Relaxed structures: amorphous SiO2/HfO2 with an oxide layer of 75% Pm and 25% Sr

Each slab has the added oxide between SiO2 below and HfO2 above. Learned potentials melted, quenched and relaxed it. DFT then relaxed only its middle, for up to 12 steps.

A slab (Hf24O107Pm6Si24Sr2), relaxed in r2SCAN:
163
Lattice="10.5 0 0 0 10.5 0 0 0 29" pbc="T T F"
O 8.34 2.939 5.069
O 9.342 5.638 5.308
O 2.795 9.296 5.499
O 0.24 7.899 5.632
O 4.373 0.968 5.657
O 0.444 3.66 5.667
Si 9.357 4.074 5.755
O 2.63 5.498 5.773
O 7.881 7.636 6.029
O 5.598 9.187 6.079
O 5.832 3.13 6.197
Si 9.432 7.019 6.176
Si 4.148 9.952 6.204
O 2.979 3.093 6.273
Si 1.805 4.212 6.398
O 5.072 6.774 6.366
Si 1.552 8.604 6.372
Si 4.413 2.364 6.505
Si 7.42 2.819 6.477
Si 6.339 7.835 6.643
Si 3.541 6.37 6.821
O 8.438 3.956 7.153
O 2.469 7.542 7.236
O 0.802 9.751 7.235
O 7.462 1.465 7.41
O 9.897 6.681 7.716
O 3.784 10.035 7.797
O 1.189 4.68 7.855
O 4.423 2.023 8.093
O 3.766 5.393 8.096
O 6.7 7.83 8.221
Si 0.62 0.262 8.474
O 9.77 1.144 8.461
O 1.883 1.278 8.475
Si 3.447 0.871 8.658
Si 0.252 5.694 8.716
Si 8.202 1.289 8.865
O 6.189 5.67 9.292
Si 4.663 5.177 9.404
O 7.534 2.66 9.644
O 9.705 4.908 9.681
O 1.222 6.478 9.743
Si 6.726 7.15 9.652
O 0.786 9.791 9.797
O 4.865 3.665 9.853
O 8.109 0.168 10.073
O 3.443 0.648 10.236
O 8.111 6.898 10.401
O 3.154 8.689 10.403
Si 6.173 2.904 10.528
O 4.001 6.102 10.564
O 5.745 8.025 10.613
O 5.662 1.432 10.825
Si 8.995 5.651 10.938
Si 1.768 9.358 11.044
Si 4.197 7.675 11.079
Si 1.19 6.387 11.37
Si 4.265 1.084 11.551
Si 8.53 0.063 11.726
O 8.366 4.586 11.923
O 10.131 6.33 11.852
O 1.367 7.949 11.887
O 6.116 3.68 11.98
O 1.966 5.219 12.1
O 9.573 1.238 12.205
O 8.967 9.07 12.198
O 1.697 10.453 12.18
O 3.499 2.249 12.406
O 4.15 7.526 12.644
O 4.568 0.046 12.729
O 7.284 0.396 12.732
Pm 1.098 2.059 12.843
Si 7.143 4.518 12.994
Pm 4.094 5.168 13.008
Sr 6.247 8.671 13.246
O 6.4 5.902 13.304
Pm 10.334 8.033 13.716
O 10.155 3.128 14.296
O 7.416 3.66 14.312
Hf 4.099 1.224 14.356
Pm 8.249 1.528 14.379
O 4.141 3.364 14.666
O 9.872 5.934 14.695
O 2.104 1.172 14.811
O 3.576 6.232 14.982
O 4.219 9.615 15.106
Si 10.411 4.48 15.233
O 1.505 8.701 15.181
O 9.713 10.128 15.224
O 5.847 1.149 15.399
O 1.496 4.503 15.534
O 7.157 9.095 15.536
Hf 3.194 7.914 15.922
Hf 3.372 4.396 16.136
Hf 1.105 0.009 16.189
Sr 7.27 4.922 16.489
Hf 5.613 9.926 16.5
O 9.652 4.118 16.668
Hf 8.751 8.948 16.747
O 4.932 8.075 17.1
O 4.934 5.245 17.166
O 2.806 10.113 17.275
O 8.514 7.101 17.44
O 3.291 3.018 17.543
O 0.118 9.117 17.497
O 0.155 1.295 17.651
O 2.61 6.921 17.661
O 8.162 10.194 18.139
O 7.727 2.96 18.168
O 5.362 0.102 18.385
Hf 9.767 3.166 18.434
Hf 4.642 6.62 18.542
O 1.038 3.792 19.121
Hf 10.141 10.346 19.126
O 6.455 6.455 19.193
Hf 3.439 10.271 19.161
Pm 6.957 1.382 19.428
Hf 2.893 3.427 19.397
Hf 8.325 6.765 19.407
Pm 1.49 7.461 19.529
O 1.473 9.716 19.524
O 9.272 5.099 19.741
O 3.78 5.174 19.84
O 3.846 8.397 19.817
O 3.821 1.636 19.94
O 9.337 1.583 19.901
O 9.525 8.426 19.903
O 2.662 3.347 21.565
O 7.913 3.346 21.555
O 2.663 6.846 21.567
O 7.914 6.846 21.555
O 2.662 10.348 21.566
O 7.913 10.347 21.556
O 5.188 3.342 21.761
O 10.441 3.344 21.756
O 5.188 6.841 21.759
O 10.441 6.844 21.754
O 5.188 10.342 21.761
O 10.44 10.342 21.757
Hf 9.327 1.593 22.041
Hf 9.327 5.093 22.04
Hf 9.328 8.592 22.04
Hf 4.075 1.593 22.053
Hf 4.075 5.092 22.052
Hf 4.076 8.592 22.051
Hf 1.41 3.342 23.148
Hf 6.664 3.341 23.142
Hf 1.409 6.842 23.148
Hf 6.664 6.841 23.142
Hf 1.41 10.341 23.148
Hf 6.664 10.341 23.143
O 2.704 1.595 23.525
O 7.957 1.595 23.513
O 2.704 5.092 23.524
O 7.957 5.094 23.511
O 2.705 8.594 23.522
O 7.956 8.594 23.51
O 0.263 1.592 23.568
O 5.517 1.591 23.574
O 0.263 5.093 23.57
O 5.517 5.092 23.573
O 0.263 8.591 23.57
O 5.516 8.591 23.573

A slab (Hf24O107Pm6Si24Sr2), relaxed in r2SCAN:
163
Lattice="10.5 0 0 0 10.5 0 0 0 29" pbc="T T F"
O 6.88 1.986 5.116
O 9.453 3.037 5.105
O 0.9 5.006 5.209
O 8.8 5.603 5.33
O 7.811 8.13 5.351
O 8.746 0.333 5.489
O 3.539 5.602 5.507
O 6.226 5.941 5.609
Si 8.409 1.913 5.692
Si 9.922 4.499 5.725
O 1.839 7.519 5.72
O 4.389 0.881 5.768
O 4.967 3.49 5.814
Si 5.539 1.998 6.038
Si 2.026 5.938 5.973
Si 7.684 6.596 5.952
O 10.185 8.838 6.038
O 2.057 10.131 6.02
Si 4.941 5.082 6.125
Si 8.664 9.329 6.099
Si 1.22 8.806 6.462
Si 3.386 0.126 6.809
O 8.416 2.32 7.263
O 10.035 4.465 7.354
O 3.985 9.291 7.495
O 5.978 1.661 7.584
O 1.813 5.718 7.574
O 7.998 6.759 7.567
O 8.048 9.364 7.619
O 4.933 5.23 7.729
O 3.024 1.074 8.053
O 1.264 8.725 8.084
O 1.68 3.224 8.151
Si 0.859 4.606 8.268
O 5.887 7.891 8.278
Si 7.259 2.281 8.378
Si 7.469 8.053 8.419
Si 4.512 8.521 8.796
Si 2.826 2.399 8.893
O 6.794 3.741 9.002
Si 5.262 4.376 9.037
O 4.223 3.167 9.115
O 3.58 7.286 9.305
O 10.115 10.36 9.275
Si 0.517 9.016 9.525
O 7.966 1.559 9.627
O 0.386 4.757 9.752
O 7.761 8.402 9.956
O 10.154 7.738 10.063
O 4.676 9.467 10.118
Si 9.268 0.805 10.303
O 5.117 5.336 10.322
O 2.432 1.924 10.374
Si 3.878 6.37 10.608
O 10.296 2.078 10.658
Pm 8.92 4.25 10.761
O 1.48 9.335 10.814
O 2.596 5.51 10.995
Si 8.781 7.607 10.971
O 7.936 6.216 11.101
Si 1.244 2.104 11.405
O 8.861 0.069 11.606
Si 4.646 9.05 11.703
O 4.427 7.378 11.776
Si 1.49 5.113 12.123
O 10.431 5.535 12.107
O 1.442 3.45 12.288
Si 1.767 9.828 12.352
O 1.36 0.919 12.501
O 8.159 3.173 12.489
O 8.883 8.041 12.536
O 6.018 9.227 12.467
O 3.387 9.721 12.475
Pm 6.681 6.932 13.147
O 2.002 5.789 13.493
O 1.014 9.098 13.584
Pm 7.91 10.215 13.55
Pm 6.757 3.427 14.033
O 5.46 5.271 13.952
Pm 0.012 6.893 13.979
O 8.308 5.641 14.383
O 9.745 0.591 14.719
Sr 0.711 2.646 14.676
O 6.764 1.28 14.796
O 6.962 8.348 14.963
Sr 3.619 6.041 15.244
O 9.569 8.171 15.627
Hf 0.384 9.786 15.585
O 10.326 4.802 15.754
Si 8.76 5.103 15.822
O 2.415 4.099 15.942
O 1.719 0.838 15.98
O 1.817 7.991 15.975
O 7.829 3.777 16.223
Hf 7.835 8.261 16.698
Pm 7.172 1.127 16.939
O 8.216 6.114 17.044
O 8.863 10.017 17.094
O 0.237 2.719 17.535
Hf 1.42 4.5 17.492
O 5.544 6.186 17.466
O 6.227 9.603 17.494
O 5.704 2.919 17.566
O 0.32 6.311 17.715
Hf 6.717 4.641 17.844
O 0.809 9.767 17.798
Hf 1.764 1.234 17.897
Hf 1.707 7.813 17.904
O 2.796 5.968 18.152
O 3.619 0.709 18.457
O 2.663 3.066 18.528
O 3.499 8.347 18.702
O 8.536 8.08 18.831
O 8.53 1.19 19.007
Hf 4.987 9.731 19.03
Hf 9.619 9.869 19.022
Hf 4.495 2.57 19.129
O 8.324 4.467 19.089
Hf 4.479 6.505 19.121
Hf 9.637 2.816 19.236
Hf 9.533 6.333 19.172
O 0.531 1.078 19.622
O 0.383 4.534 19.631
O 5.451 4.559 19.566
O 5.78 1.043 19.668
O 0.444 7.996 19.655
O 5.789 7.963 19.708
O 4.52 2.781 21.28
O 9.769 2.776 21.272
O 4.52 6.281 21.279
O 9.768 6.28 21.272
O 4.521 9.783 21.28
O 9.77 9.781 21.276
O 1.8 2.783 21.468
O 7.049 2.783 21.474
O 1.799 6.281 21.472
O 7.049 6.284 21.479
O 1.8 9.78 21.471
O 7.05 9.786 21.474
Hf 0.685 1.03 21.753
Hf 5.934 1.034 21.763
Hf 0.687 4.529 21.754
Hf 5.937 4.533 21.764
Hf 0.687 8.031 21.756
Hf 5.938 8.035 21.762
Hf 3.271 2.781 22.863
Hf 8.525 2.781 22.861
Hf 3.273 6.28 22.864
Hf 8.527 6.281 22.864
Hf 3.273 9.78 22.863
Hf 8.524 9.783 22.863
O 4.57 1.031 23.24
O 9.822 1.032 23.232
O 4.571 4.532 23.239
O 9.823 4.529 23.229
O 4.571 8.03 23.236
O 9.823 8.026 23.232
O 2.128 1.033 23.279
O 7.379 1.034 23.288
O 2.128 4.53 23.285
O 7.381 4.532 23.29
O 2.128 8.032 23.286
O 7.381 8.037 23.29

A slab (Hf24O107Pm6Si24Sr2), relaxed in r2SCAN:
163
Lattice="10.5 0 0 0 10.5 0 0 0 30" pbc="T T F"
O 8.882 0.385 5.296
O 0.942 1.291 5.389
O 3.593 0.827 5.523
O 0.524 9.231 5.518
O 6.196 0.616 5.608
O 0.556 6.672 5.75
Si 10.387 0.167 5.876
O 2.601 3.229 6.031
Si 7.65 1.052 6.142
Si 2.325 1.642 6.132
O 7.774 2.646 6.089
O 9.667 4.363 6.247
O 2.803 8.039 6.255
O 5.389 7.23 6.438
Si 1.197 8.036 6.371
Si 4.857 0.524 6.506
O 7.023 5.058 6.512
O 4.294 5.002 6.843
Si 0.125 5.529 6.817
Si 8.195 3.984 6.868
Si 5.708 5.776 7.099
Si 4.173 8.086 7.115
Si 2.924 4.26 7.246
O 4.696 9.592 7.208
O 10.269 0.291 7.486
O 1.544 5.079 7.477
O 7.701 0.554 7.694
O 2.305 1.253 7.735
O 4.858 1.587 7.764
O 9.619 6.216 7.91
O 0.794 8.129 7.968
O 8.791 8.791 8.39
Si 8.999 10.402 8.396
O 8.339 3.732 8.465
Si 3.509 1.893 8.642
O 3.883 7.493 8.609
Si 9.894 7.629 8.647
O 3.242 3.494 8.651
O 5.988 5.991 8.687
Si 5.028 6.819 9.662
O 8.894 0.43 9.97
O 10.409 3.238 9.963
Si 8.841 3.776 9.985
O 3.622 1.286 10.088
O 10.096 7.336 10.177
O 5.917 7.886 10.46
O 0.967 0.692 10.594
Sr 1.937 6.585 10.642
O 8.735 5.195 10.727
O 4.332 5.775 10.71
O 7.877 2.731 10.786
Si 0.67 2.232 11.008
Si 8.521 1.32 11.306
Si 9.388 6.527 11.437
O 1.743 8.709 11.423
O 2.064 2.854 11.534
Si 3.367 1.756 11.642
O 8.194 7.498 11.904
Si 1.426 10.178 11.856
Si 6.597 7.742 11.952
O 9.925 1.982 12.088
O 4.704 2.293 12.215
Si 4.448 5.934 12.428
O 0.106 6.279 12.395
O 2.733 0.5 12.455
O 7.801 0.786 12.612
O 6.012 6.361 12.61
O 3.305 6.983 12.65
O 6.229 9.021 12.784
O 0.318 10.108 13.041
O 4.242 4.634 13.373
Pm 6.254 2.753 13.704
Pm 1.463 7.695 13.901
Hf 9.642 0.979 14.127
Hf 6.712 9.785 14.533
O 1.973 5.554 14.687
O 5.839 0.958 14.939
O 8.419 2.403 14.907
Si 3.479 5.016 14.869
O 8.623 10.03 15.014
O 2.942 9.029 15.183
O 4.475 6.17 15.45
O 0.532 1.202 15.475
O 3.37 3.613 15.701
O 6.224 3.836 15.695
O 9.391 5.711 15.747
O 6.178 8.287 15.672
O 0.28 8 15.822
Sr 0.677 3.886 16.229
Pm 7.058 5.928 16.179
Pm 2.761 0.741 16.251
Hf 4.204 8.149 16.387
Si 10.174 6.763 16.682
Hf 7.411 2.509 16.799
Pm 9.938 9.84 17.039
O 4.337 10.024 17.244
O 0.843 6.015 17.558
O 9.031 7.542 17.62
O 8.706 1.272 17.666
O 8.086 4.157 17.651
Pm 4.405 3.756 17.805
O 3.397 7.054 17.83
O 1.558 10.178 17.826
O 5.775 1.837 17.894
O 5.797 5.607 17.927
O 2.23 2.798 18.048
O 5.827 8.559 18.677
Hf 5.311 0.005 19.005
Hf 4.969 6.86 19.184
O 9.334 9.736 19.202
O 9.982 3.068 19.422
Hf 1.692 6.357 19.465
Hf 8.583 4.553 19.615
O 3.723 5.128 19.638
Hf 8.937 1.18 19.746
O 9.986 6.007 19.709
Hf 9.102 7.795 19.73
O 3.49 0.836 19.775
Hf 1.831 9.856 19.794
Hf 1.439 2.78 19.875
O 0.705 8.135 19.918
O 7.063 0.154 20.048
O 7.394 6.443 20.047
O 3.302 8.235 19.981
O 7.491 2.9 20.148
O 0.578 0.918 20.247
O 1.427 4.656 20.388
O 4.969 2.992 21.235
O 5.019 9.958 21.226
O 5.036 6.532 21.257
Hf 3.95 4.733 21.738
O 8.416 4.718 21.733
O 8.433 8.296 21.655
O 8.506 1.169 21.765
O 2.55 2.821 21.759
O 2.599 6.524 21.849
O 2.554 9.972 21.848
Hf 4.056 1.246 21.854
Hf 3.995 8.253 21.913
Hf 6.933 2.987 22.101
Hf 6.933 6.49 22.1
Hf 6.933 9.988 22.104
O 6.043 1.238 22.726
O 6.045 4.738 22.719
O 6.043 8.238 22.727
O 0.018 2.978 22.757
O 0.018 6.483 22.76
O 0.017 9.982 22.769
Hf 9.455 1.236 23.473
Hf 9.457 4.736 23.46
Hf 9.455 8.236 23.469
O 3.095 1.234 23.646
O 3.097 4.738 23.645
Hf 1.769 2.983 23.694
Hf 1.77 6.484 23.695
O 3.099 8.236 23.657
Hf 1.77 9.982 23.699
O 8.241 2.986 23.82
O 8.239 6.48 23.816
O 8.238 9.982 23.826
O 0.73 1.236 24.542
O 0.73 4.731 24.533
O 0.729 8.23 24.541

A slab (Hf24O107Pm6Si24Sr2), relaxed in r2SCAN:
163
Lattice="10.5 0 0 0 10.5 0 0 0 29" pbc="T T F"
O 8.595 2.858 5.038
O 0.786 3.398 5.214
O 10.207 0.818 5.302
O 5.875 2.416 5.359
O 2.65 5.409 5.376
O 3.262 2.797 5.513
Si 10.053 2.413 5.64
O 3.583 8.041 5.586
O 1.741 9.798 5.578
O 4.184 0.282 5.798
Si 7.246 3.088 5.939
Si 2.167 3.931 5.917
Si 4.482 1.883 6.043
O 9.866 8.601 5.996
Si 0.245 10.005 6.112
O 7.181 4.684 6.222
O 5.073 6.066 6.15
Si 3.532 6.531 6.19
O 7.477 7.368 6.188
Si 3.209 9.513 6.174
Si 6.567 6.095 6.725
Si 8.673 8.107 7.02
O 7.49 2.323 7.348
O 10.048 2.59 7.25
O 4.572 2.184 7.633
O 2.063 4.099 7.552
O 2.935 6.519 7.711
O 0.291 10.341 7.703
O 3.147 9.309 7.776
O 8.343 9.506 7.815
Si 8.811 2.454 8.27
O 6.499 6.269 8.346
O 8.938 7.068 8.289
Si 2.335 5.307 8.623
Si 9.527 10.202 8.712
Si 4.493 2.97 9.088
O 8.975 1.137 9.175
Si 3.982 9.185 9.166
O 8.629 3.663 9.308
O 3.613 4.407 9.291
Si 7.746 6.757 9.387
O 5.165 10.34 9.361
O 5.959 3.57 9.548
O 4.531 7.753 9.477
O 1.184 5.773 9.594
O 10.047 9.389 9.974
O 3.949 1.976 10.239
Si 7.373 3.899 10.292
O 7.482 5.534 10.49
O 7.939 7.956 10.479
O 3.11 9.847 10.457
Si 4.391 0.451 10.695
Pm 4.736 5.97 10.771
Si 1.132 6.261 11.2
Si 9.342 8.553 11.156
O 2.607 6.854 11.447
O 10.307 7.261 11.44
O 7.458 3.227 11.726
O 0.662 4.984 12.028
O 4.864 0.201 12.17
O 4.234 4.276 12.225
O 10.435 1.393 12.339
O 5.552 7.283 12.326
O 9.132 9.469 12.458
Pm 3.436 8.755 12.798
Sr 1.665 2.939 12.866
Si 9.469 0.461 13.169
O 7.897 1.109 13.34
Si 7.37 2.656 13.287
Pm 9.441 5.505 13.523
Si 4.717 4.034 13.725
O 5.804 2.776 13.759
O 1.555 8.087 13.793
Si 5.914 6.96 13.853
O 8.313 3.588 14.178
O 5.5 5.395 14.307
O 7.477 7.044 14.268
O 3.153 10.497 14.371
O 4.817 7.88 14.639
O 10.051 0.304 14.703
O 3.456 3.822 14.702
O 0.336 4.338 14.657
Sr 5.627 0.079 15.037
O 10.028 7.039 15.16
Si 1.1 7.518 15.216
Hf 1.621 0.248 15.48
O 1.367 2.192 15.493
O 2.089 6.309 15.74
Hf 1.769 4.129 16.008
Pm 9.362 2.383 16.127
O 7.12 1.663 16.239
O 1.217 8.805 16.235
Hf 8.238 7.427 16.274
Pm 4.339 6.223 16.419
O 6.61 8.6 16.567
O 7.908 5.766 17.153
O 2.2 0.343 17.449
O 3.196 4.549 17.429
O 0.329 3.868 17.458
O 9.415 8.382 17.556
O 4.871 0.381 17.717
O 9.987 0.649 17.72
Hf 6.283 1.885 17.99
O 5.662 3.858 17.993
O 4.19 7.673 18.091
Hf 0.76 9.506 18.14
Hf 6.048 8.952 18.496
O 8.027 2.638 18.724
O 0.989 7.549 18.781
O 7.208 0.102 18.885
Hf 3.45 0.628 19.235
Pm 7.313 4.917 19.224
O 7.364 7.538 19.152
O 2.423 2.63 19.308
Hf 3.979 4.069 19.281
Hf 8.975 0.922 19.409
Hf 0.86 4 19.355
Hf 9.381 7.546 19.399
Hf 2.846 7.49 19.582
O 2.224 9.523 19.619
O 2.331 5.465 19.696
O 4.913 2.193 19.827
O 9.896 5.629 19.849
O 5.108 5.655 19.935
O 9.949 9.483 19.894
O 10.288 2.399 20
O 4.768 9.462 19.963
O 3.597 0.589 21.565
O 8.848 0.595 21.559
O 3.593 4.092 21.563
O 8.842 4.094 21.56
O 3.596 7.592 21.566
O 8.845 7.586 21.563
O 0.873 0.587 21.761
O 6.125 0.589 21.752
O 0.871 4.089 21.765
O 6.12 4.089 21.753
O 0.873 7.583 21.764
O 6.122 7.589 21.754
Hf 5.007 2.338 22.044
Hf 10.258 2.338 22.047
Hf 5.006 5.839 22.043
Hf 5.006 9.339 22.047
Hf 10.26 9.336 22.046
Hf 10.256 5.836 22.053
Hf 7.594 0.589 23.142
Hf 7.591 4.088 23.144
Hf 7.591 7.587 23.145
Hf 2.344 0.586 23.15
Hf 2.345 4.086 23.151
Hf 2.344 7.585 23.153
O 3.637 2.338 23.517
O 8.885 2.341 23.515
O 3.64 5.839 23.519
O 8.886 5.838 23.524
O 3.638 9.341 23.522
O 8.886 9.341 23.513
O 1.196 2.337 23.577
O 6.444 2.338 23.57
O 1.197 5.836 23.583
O 6.444 5.839 23.568
O 1.195 9.335 23.576
O 6.445 9.339 23.571

A slab (Hf24O107Pm6Si24Sr2), relaxed in r2SCAN:
163
Lattice="10.5 0 0 0 10.5 0 0 0 29" pbc="T T F"
O 2.804 2.815 5.126
O 8.186 3.61 5.108
O 4.209 0.537 5.337
O 5.684 2.677 5.274
O 0.268 4.088 5.447
O 9.304 6.249 5.364
O 7.726 0.898 5.492
O 0.856 7.983 5.549
Si 4.201 2.12 5.699
Si 7.235 2.443 5.782
Si 9.264 4.665 5.781
O 8.827 8.846 5.79
O 6.186 9.282 5.77
O 3.549 8.567 5.857
Si 1.425 3.113 6.018
Si 9.853 7.605 6.1
Si 4.667 9.713 6.158
Si 7.643 9.903 6.183
O 0.707 1.694 6.412
Si 2.077 8.446 6.533
O 1.689 9.894 7.137
O 4.124 2.274 7.305
O 8.797 4.752 7.336
O 7.365 2.613 7.404
O 1.978 3.761 7.403
Si 0.971 0.713 7.695
O 10.065 7.369 7.727
O 4.688 10.034 7.747
O 2.145 7.383 7.765
O 7.71 10.076 7.794
Si 2.926 2.761 8.272
Si 7.881 3.848 8.322
O 10.11 0.345 8.457
O 6.689 7.459 8.543
O 1.993 1.491 8.702
Si 0.854 7.152 8.73
O 6.701 4.728 8.869
Si 7.204 8.989 8.955
O 8.891 2.976 9.198
O 4.559 6.076 9.216
Si 6.181 6.168 9.408
Si 4.58 10.163 9.411
Si 9.486 1.5 9.523
O 3.302 3.734 9.549
O 1.674 5.922 9.544
O 8.501 8.638 9.828
O 4.378 1.165 9.855
Si 3.231 5.35 9.892
O 6.084 9.64 9.876
O 0.468 8.046 10.141
O 3.552 9.127 10.136
O 8.388 0.81 10.483
O 0.144 2.101 10.502
O 6.879 6.105 10.913
Si 9.523 8.336 10.982
O 3.453 5.649 11.442
O 9.063 4.334 11.554
Sr 3.792 2.363 11.701
Si 10.134 3.086 11.717
Pm 2.626 7.888 11.668
O 9.213 6.963 11.784
Si 8.155 5.693 11.922
O 9.537 9.623 12.023
Si 8.661 0.543 12.062
O 1.062 3.631 12.224
O 9.461 1.886 12.694
O 5.932 2.961 12.77
O 7.287 0.539 12.891
O 7.503 5.566 13.375
O 2.205 9.186 13.533
Si 6.535 1.806 13.713
O 3.189 3.869 13.744
Pm 4.994 5.216 13.7
O 3.435 6.978 13.697
Si 1.641 3.522 13.774
O 1.466 1.981 14.23
O 5.335 1.165 14.63
O 0.501 4.388 14.587
Si 2.671 8.052 14.645
O 7.588 2.244 14.911
O 8.131 8.185 15.196
Pm 9.909 2.128 15.387
O 1.283 7.524 15.396
Pm 2.651 0.48 15.638
O 5.647 6.58 15.628
O 3.685 8.847 15.643
O 0.141 0.001 15.679
O 5.849 4.099 15.748
Pm 7.841 5.754 15.686
Hf 9.926 8.637 15.868
Pm 5.983 8.861 16.198
O 2.977 5.574 16.324
Hf 1.022 5.247 16.382
Hf 6.034 2.061 16.511
O 9.832 6.581 16.725
O 1.587 3.269 16.81
O 9.309 3.894 16.859
O 4.625 0.618 16.982
O 7.263 0.456 17.067
Hf 4.745 5.317 17.076
O 9.315 9.047 17.671
O 2.272 0.103 17.811
O 4.351 3.339 17.755
O 7.292 6.939 17.758
O 6.993 3.053 18.145
O 4.314 6.985 18.247
O 1.094 5.329 18.416
O 5.712 9.139 18.613
Hf 9.371 7.154 18.656
Hf 3.964 0.014 18.826
Hf 2.015 3.383 18.753
Hf 8.947 3.406 18.752
O 0.263 2.546 18.996
O 0.674 7.865 19.039
Hf 7.32 10.457 18.999
O 5.79 5.169 19.185
Hf 2.407 6.874 19.195
Sr 0.37 10.441 19.154
Hf 6.129 7.151 19.31
O 5.719 1.174 19.405
Hf 5.369 3.207 19.471
O 8.539 1.453 19.646
O 8.794 5.252 19.581
O 3.278 1.862 19.665
O 3.161 4.975 19.724
O 8.108 8.514 19.739
O 3.204 8.729 19.732
O 1.803 3.369 21.299
O 7.054 3.377 21.302
O 1.808 6.875 21.298
O 7.056 6.874 21.304
O 1.807 10.381 21.303
O 7.058 10.374 21.303
O 4.332 3.373 21.496
O 9.582 3.375 21.499
O 4.334 6.875 21.5
O 9.584 6.873 21.493
O 4.336 10.375 21.494
O 9.584 10.374 21.501
Hf 3.217 1.623 21.787
Hf 8.47 1.624 21.787
Hf 3.221 5.123 21.782
Hf 8.468 5.124 21.787
Hf 3.222 8.626 21.784
Hf 8.47 8.623 21.787
Hf 0.555 3.373 22.886
Hf 5.803 3.373 22.887
Hf 0.556 6.872 22.882
Hf 5.807 6.873 22.89
Hf 0.556 10.374 22.888
Hf 5.805 10.374 22.887
O 1.849 1.625 23.262
O 4.656 1.623 23.313
O 7.097 1.626 23.258
O 9.907 1.625 23.314
O 1.85 5.123 23.253
O 4.658 5.124 23.311
O 7.099 5.125 23.262
O 9.909 5.126 23.312
O 1.85 8.626 23.254
O 4.659 8.627 23.315
O 7.1 8.624 23.26
O 9.909 8.621 23.313

A slab (Hf24O107Pm6Si24Sr2), relaxed in r2SCAN:
163
Lattice="10.5 0 0 0 10.5 0 0 0 29" pbc="T T F"
O 7.322 1.73 5.261
O 6.641 9.567 5.34
O 9.236 10.458 5.369
O 7.495 7.1 5.527
O 0.609 8.67 5.486
O 7.77 4.581 5.578
O 1.306 0.767 5.729
Si 7.697 0.242 5.813
O 10.034 6.24 5.792
O 4.83 7.526 5.928
O 2.22 6.694 5.986
Si 0.179 10.134 6.024
Si 6.352 8.117 6.072
O 3.028 2.708 6.199
Si 7.357 3.101 6.167
Si 8.454 5.959 6.169
O 4.219 4.967 6.289
Si 0.727 7.261 6.286
Si 3.73 6.478 6.553
O 5.844 3.1 6.784
Si 1.938 1.7 6.901
Si 4.263 3.494 6.955
O 8.655 2.882 7.096
O 7.672 0.173 7.447
O 0.671 2.4 7.702
O 6.643 8.289 7.655
O 0.143 10.117 7.654
O 8.443 6.073 7.802
O 0.541 7.594 7.887
O 2.887 0.908 7.988
O 3.634 6.554 8.15
Si 9.725 2.888 8.283
O 3.903 3.24 8.548
Si 7.491 9.409 8.456
Si 0.024 8.908 8.735
O 10.012 4.357 8.918
O 8.914 8.831 8.988
Si 3.505 1.781 9.213
Si 9.077 5.64 9.249
O 9.324 1.889 9.5
Si 3.574 6.751 9.731
O 4.699 0.915 9.821
O 6.651 9.705 9.797
O 0.903 9.42 9.947
O 10.081 6.683 10.044
O 3.33 8.339 10.13
O 2.183 5.969 10.156
O 2.496 2.078 10.448
O 7.927 5.308 10.352
Si 5.997 0.432 10.648
O 6.964 1.725 10.586
O 4.78 6.222 10.586
Si 8.553 1.745 10.926
Si 2.096 8.997 10.932
Si 0.881 6.433 10.99
O 8.755 3.21 11.696
Si 7.746 4.545 11.807
O 1.328 7.835 11.81
O 2.622 10.202 11.807
O 8.929 0.543 11.886
Si 2.418 1.328 11.945
Sr 4.005 4.328 11.955
O 5.753 10.351 12.123
O 0.628 5.496 12.2
Sr 5.664 7.804 12.228
O 6.288 4.261 12.267
O 0.993 1.606 12.571
O 3.67 1.91 12.75
O 8.53 5.357 13.002
Pm 0.109 3.569 13.214
O 3.709 7.063 13.586
O 2.295 4.38 13.812
Pm 9.52 10.415 13.975
Pm 5.173 0.897 14.088
Pm 1.479 6.899 14.188
Si 8.897 5.921 14.505
O 8.947 7.521 14.572
O 6.342 7.606 14.585
O 4.692 3.607 14.737
O 9.949 2.019 14.781
O 10.346 5.292 14.85
O 0.695 9.213 14.801
Si 3.196 4.152 15.109
O 4.572 9.6 15.065
O 6.92 2.166 15.186
Hf 4.455 7.662 15.344
O 7.81 5.268 15.587
O 7.813 9.949 15.603
Hf 6.355 3.894 15.895
O 3.369 5.582 15.894
O 2.168 0.525 16.035
O 2.511 8.117 16.021
Si 1.62 9.484 16.138
O 2.488 3.137 16.165
Hf 7.525 7.965 16.218
Hf 0.647 2.083 16.375
Hf 7.742 1.115 16.802
O 5.691 6.861 16.928
O 9.758 0.716 16.954
O 9.077 6.982 17.253
O 5.804 0.713 17.377
O 10.234 3.577 17.391
O 4.987 3.789 17.441
O 7.481 3.255 17.582
O 1 9.387 17.658
Pm 3.605 1.716 17.809
Hf 8.907 5.161 17.906
Hf 3.374 5.231 17.974
O 1.441 5.405 18.129
O 6.903 8.69 18.181
O 1.343 1.607 18.314
O 3.51 7.127 18.544
O 8.095 0.567 18.779
Hf 10.22 0.279 18.92
O 7.196 5.508 18.904
Pm 1.036 7.473 18.944
O 2.853 3.511 18.995
Hf 5.585 7.263 18.961
Hf 0.851 3.571 19.2
Hf 6.131 3.785 19.209
Hf 6.261 10.451 19.208
O 5.202 1.889 19.611
O 4.816 5.292 19.625
O 9.952 5.253 19.607
O 4.886 9.036 19.709
O 9.999 8.995 19.743
O 9.97 2.107 19.791
O 0.828 0.204 21.339
O 6.077 0.204 21.328
O 0.826 3.702 21.335
O 6.075 3.707 21.328
O 0.828 7.207 21.334
O 6.076 7.203 21.326
O 3.549 0.207 21.521
O 8.802 0.205 21.528
O 3.546 3.705 21.52
O 8.8 3.706 21.528
O 3.55 7.205 21.528
O 8.799 7.208 21.523
Hf 4.665 1.957 21.808
Hf 9.917 1.956 21.82
Hf 4.663 5.454 21.81
Hf 9.913 5.458 21.814
Hf 4.666 8.957 21.808
Hf 9.918 8.955 21.819
Hf 2.084 0.204 22.919
Hf 7.329 0.203 22.914
Hf 2.079 3.703 22.918
Hf 7.327 3.705 22.915
Hf 2.079 7.205 22.919
Hf 7.326 7.204 22.913
O 0.785 1.956 23.296
O 3.229 1.955 23.337
O 6.033 1.957 23.281
O 8.474 1.955 23.341
O 0.782 5.459 23.286
O 3.224 5.451 23.338
O 6.029 5.455 23.285
O 8.472 5.457 23.337
O 0.787 8.954 23.294
O 3.23 8.958 23.337
O 6.034 8.956 23.282
O 8.475 8.953 23.341
